Relaxed crystal structures

BaPdO3 (P63/mmc), relaxed in r2SCAN:
{"group": "P6_3/mmc", "cell": {"a": 5.768, "c": 9.765}, "sites": [["Ba", "2a", 0, 0, 0], ["Ba", "2c", "1/3", "2/3", 0.25], ["Pd", "4f", "1/3", "2/3", 0.6147], ["O", "6g", 0.5, 0, 0], ["O", "6h", 0.8168, 0.6336, 0.25]]}

Ba4Sb2O (I4mm), relaxed in r2SCAN:
{"group": "I4mm", "cell": {"a": 5.25, "c": 18.642}, "sites": [["Ba", "4b", 0, 0.5, 0], ["Ba", "2a", 0, 0, 0.1644], ["Ba", "2a", 0, 0, 0.8186], ["Sb", "2a", 0, 0, 0.3619], ["Sb", "2a", 0, 0, 0.6349], ["O", "2a", 0, 0, 0.0195]]}

Ba5Sb2O2 (Pbam), relaxed in r2SCAN:
{"group": "Pbam", "cell": {"a": 7.678, "b": 14.731, "c": 5.321}, "sites": [["Ba", "4h", 0.2907, 0.1063, 0.5], ["Ba", "4g", 0.0494, 0.2716, 0], ["Ba", "2a", 0, 0, 0], ["Sb", "4h", 0.3017, 0.3643, 0.5], ["O", "4g", 0.245, 0.1317, 0]]}

Ba5Sb2O2 (Cmmm), relaxed in r2SCAN:
{"group": "Cmmm", "cell": {"a": 10.472, "b": 11.159, "c": 5.149}, "sites": [["Ba", "2a", 0, 0, 0], ["Ba", "4e", 0.25, 0.25, 0], ["Ba", "4h", 0.304, 0, 0.5], ["Sb", "4j", 0, 0.2306, 0.5], ["O", "4g", 0.2457, 0, 0]]}

Ba5Sb2O2 (Amm2), relaxed in r2SCAN:
{"group": "Amm2", "cell": {"a": 5.138, "b": 10.461, "c": 11.23}, "sites": [["Ba", "2a", 0, 0, 0], ["Ba", "4d", 0, 0.2498, 0.2478], ["Ba", "4e", 0.5, 0.3041, 0.001], ["Sb", "2b", 0.5, 0, 0.2334], ["Sb", "2b", 0.5, 0, 0.772], ["O", "4d", 0, 0.2456, 0.0133]]}

Ba4Sb2O (P4/nmm), relaxed in r2SCAN:
{"group": "P4/nmm", "origin": 2, "cell": {"a": 5.441, "c": 18.245}, "sites": [["Ba", "2a", 0.75, 0.25, 0], ["Ba", "4f", 0.75, 0.25, 0.2555], ["Ba", "2c", 0.25, 0.25, 0.5806], ["Sb", "2c", 0.25, 0.25, 0.1147], ["Sb", "2c", 0.25, 0.25, 0.3825], ["O", "2c", 0.25, 0.25, 0.7204]]}

Ba4Sb2O (Pcca), relaxed in SCAN:
{"group": "Pcca", "cell": {"a": 7.709, "b": 18.201, "c": 7.708}, "sites": [["Ba", "4d", 0.25, 0, 0.0015], ["Ba", "8f", 0.2687, 0.2552, -0.0188], ["Ba", "4c", 0, 0.4207, 0.25], ["Sb", "4c", 0, 0.8855, 0.25], ["Sb", "4c", 0, 0.6177, 0.25], ["O", "4c", 0, 0.2807, 0.25]]}

Ba4Sb2O (Pcca), relaxed in r2SCAN:
{"group": "Pcca", "cell": {"a": 7.722, "b": 18.236, "c": 7.722}, "sites": [["Ba", "4d", 0.25, 0, 0.0007], ["Ba", "8f", 0.2678, 0.2551, -0.0179], ["Ba", "4c", 0, 0.4203, 0.25], ["Sb", "4c", 0, 0.8856, 0.25], ["Sb", "4c", 0, 0.618, 0.25], ["O", "4c", 0, 0.2803, 0.25]]}

Ba4Sb2O (Cmcm), relaxed in SCAN:
{"group": "Cmcm", "cell": {"a": 7.447, "b": 18.365, "c": 7.447}, "sites": [["Ba", "8d", 0.25, 0.25, 0], ["Ba", "4c", 0, 0.418, 0.25], ["Ba", "4c", 0, 0.0763, 0.25], ["Sb", "4c", 0, 0.6123, 0.25], ["Sb", "4c", 0, 0.8873, 0.25], ["O", "4c", 0, 0.2575, 0.25]]}

Ba3SiO (Pnma), relaxed in r2SCAN:
{"group": "Pnma", "cell": {"a": 7.631, "b": 10.749, "c": 7.538}, "sites": [["Ba", "4c", 0.4836, 0.25, 0.074], ["Ba", "8d", 0.2855, 0.0387, 0.7139], ["Si", "4c", 0.0327, 0.25, 0.9898], ["O", "4b", 0, 0, 0.5]]}

Ba4Sb2O (P4/nmm), relaxed in r2SCAN:
{"group": "P4/nmm", "origin": 2, "cell": {"a": 5.265, "c": 18.478}, "sites": [["Ba", "4f", 0.75, 0.25, 0.2538], ["Ba", "2c", 0.25, 0.25, 0.4198], ["Ba", "2c", 0.25, 0.25, 0.0763], ["Sb", "2c", 0.25, 0.25, 0.6127], ["Sb", "2c", 0.25, 0.25, 0.8873], ["O", "2c", 0.25, 0.25, 0.2654]]}

Ba4Sb2O (Pnma), relaxed in r2SCAN:
{"group": "Pnma", "cell": {"a": 10.147, "b": 7.747, "c": 13.638}, "sites": [["Ba", "4c", 0.9775, 0.25, 0.4087], ["Ba", "4c", 0.315, 0.25, 0.595], ["Ba", "8d", 0.3239, 0.9935, 0.355], ["Sb", "4c", 0.6204, 0.25, 0.4119], ["Sb", "4c", -0.0151, 0.25, 0.6682], ["O", "4c", 0.2205, 0.25, 0.4239]]}
